Relaxed structures from a DFT study of Ga on Al's site next to interstitial H in AlN (P63mc)

They can include metastable forms, forms that only their symmetry keeps from distorting, and reference structures, such as a clean host or a free molecule. Many lattices were held, and may come from another functional. Learned potentials proposed many of the starting structures, and made any amorphous part.

A supercell with the defect (79 Al, 1 Ga, 1 H and 80 N atoms, charge +1), relaxed in r2SCAN:
161
Lattice="-12.4285 0 0 6.2142 -5.3817 9.9579 -1.5536 13.4542 0" pbc="T T T"
Al -9.322 1.79 -0.001
Al -6.216 1.791 0.002
Al -3.106 1.793 0.001
Al -10.876 4.485 0.002
Al -7.768 4.487 0.011
Al -4.661 4.485 0.01
Al -1.552 4.484 0.003
Al -9.321 7.174 0.009
Al -6.214 7.177 0.015
Al -3.109 7.173 0.009
Al -7.767 9.866 0.006
Al -4.662 9.867 0.005
Al -6.216 12.558 0
H -12.364 12.633 1.113
N -7.771 -0.902 1.894
N -4.664 -0.894 1.896
N -1.585 -0.874 1.871
N -9.327 1.794 1.897
N -6.219 1.787 1.899
N -3.105 1.794 1.899
N 0.009 1.79 1.898
N -10.876 4.482 1.899
N -7.768 4.489 1.913
N -4.661 4.485 1.914
N -1.55 4.483 1.899
N -9.319 7.173 1.912
N -6.214 7.178 1.921
N -3.111 7.168 1.912
N 0.004 7.178 1.896
N -1.549 9.827 1.871
N -10.876 9.877 1.893
N -7.765 9.867 1.911
N -4.662 9.868 1.911
N -10.827 -0.864 2.123
Al -7.771 0.895 2.492
Al -4.66 0.899 2.488
Al -1.554 0.905 2.494
Al -9.322 3.592 2.486
Al -6.214 3.581 2.484
Al -3.102 3.586 2.485
Al -0.002 3.592 2.491
Al -10.878 6.274 2.485
Al -7.765 6.281 2.503
Al -4.664 6.276 2.503
Al -1.548 6.276 2.483
Al -9.322 8.968 2.482
Al -6.213 8.968 2.503
Al -3.109 8.961 2.483
Al 0.007 8.964 2.491
Ga -1.598 11.634 2.544
Al -7.763 11.666 2.485
Al -4.671 11.667 2.486
Al -10.871 0.97 2.564
Al -10.815 11.632 2.554
N -9.313 -1.796 4.429
N -6.215 -1.782 4.383
N -3.102 -1.782 4.383
N -7.773 0.896 4.392
N -4.658 0.898 4.388
N -1.547 0.896 4.393
N 1.552 0.91 4.436
N -9.328 3.582 4.384
N -6.214 3.578 4.381
N -3.099 3.583 4.383
N -0.001 3.584 4.391
N -7.762 6.283 4.426
N -4.666 6.282 4.426
N -1.547 6.275 4.38
N 1.548 6.274 4.381
N -9.33 8.976 4.38
N -6.212 8.966 4.426
N -3.096 8.976 4.38
N 0 8.973 4.39
N -0.003 -1.794 4.48
Al -7.761 -0.89 4.999
Al -4.658 -0.893 4.978
Al -1.561 -0.885 5.009
Al 1.561 -0.89 5.02
Al -9.316 1.798 5.001
Al -6.213 1.786 4.977
Al -3.104 1.791 4.979
Al -0.007 1.8 5.005
Al -7.77 4.462 4.956
Al -4.656 4.46 4.955
Al -1.551 4.483 4.977
Al 1.55 4.482 4.977
Al -9.342 7.184 4.955
Al -6.214 7.177 5.005
Al -3.087 7.183 4.955
Al 0 7.174 4.974
Al -7.785 9.882 4.956
Al -4.64 9.883 4.958
Al -1.548 9.857 5.007
Al 1.549 9.863 4.998
N -6.24 -3.564 6.85
N -4.652 4.447 6.849
N -9.355 7.187 6.849
N -3.076 7.186 6.85
N -3.08 -3.563 6.853
N 0.004 -3.59 6.898
N 3.102 -3.586 6.889
N -7.77 -0.89 6.892
N -4.659 -0.9 6.88
N -1.551 -0.888 6.9
N 1.555 -0.895 6.907
N -6.214 1.783 6.877
N -3.102 1.784 6.88
N -0.002 1.797 6.898
N 3.106 1.787 6.893
N -7.776 4.447 6.85
N -1.554 4.484 6.88
N 1.552 4.483 6.879
N -0.002 7.179 6.874
N -6.215 7.174 7.025
Al -7.875 6.215 7.377
Al -4.556 6.215 7.38
Al -6.214 9.092 7.382
Al -6.221 -1.776 7.473
Al -3.098 -1.776 7.478
Al 0.001 -1.793 7.483
Al 3.107 -1.792 7.483
Al -7.768 0.899 7.481
Al -4.658 0.894 7.47
Al -1.551 0.901 7.488
Al 1.55 0.898 7.487
Al -6.212 3.571 7.455
Al -3.095 3.568 7.471
Al -0.001 3.589 7.479
Al 3.093 3.571 7.474
Al -1.538 6.277 7.468
Al 1.534 6.276 7.465
Al -3.099 8.973 7.469
Al 0.001 8.968 7.48
Al 3.098 8.977 7.462
Al -6.219 7.17 9.117
N -4.661 -4.455 9.296
N -7.801 6.259 9.291
N -4.634 6.261 9.293
N -1.561 -4.49 9.366
N 1.554 -4.486 9.374
N 4.667 -4.484 9.357
N -6.213 -1.798 9.369
N -3.107 -1.797 9.376
N -0.002 -1.795 9.383
N 3.108 -1.794 9.38
N -4.659 0.897 9.371
N -1.553 0.9 9.386
N 1.551 0.898 9.385
N 4.661 0.899 9.378
N -6.211 3.591 9.352
N -3.108 3.588 9.373
N 0 3.589 9.379
N 3.104 3.586 9.371
N -1.557 6.279 9.368
N 1.551 6.278 9.363
Al 4.664 4.478 9.938
Al 3.103 7.18 9.939
Al -6.214 -3.591 9.956
Al -6.212 1.795 9.956
Al -4.665 4.485 9.95
Al -3.11 7.176 9.954
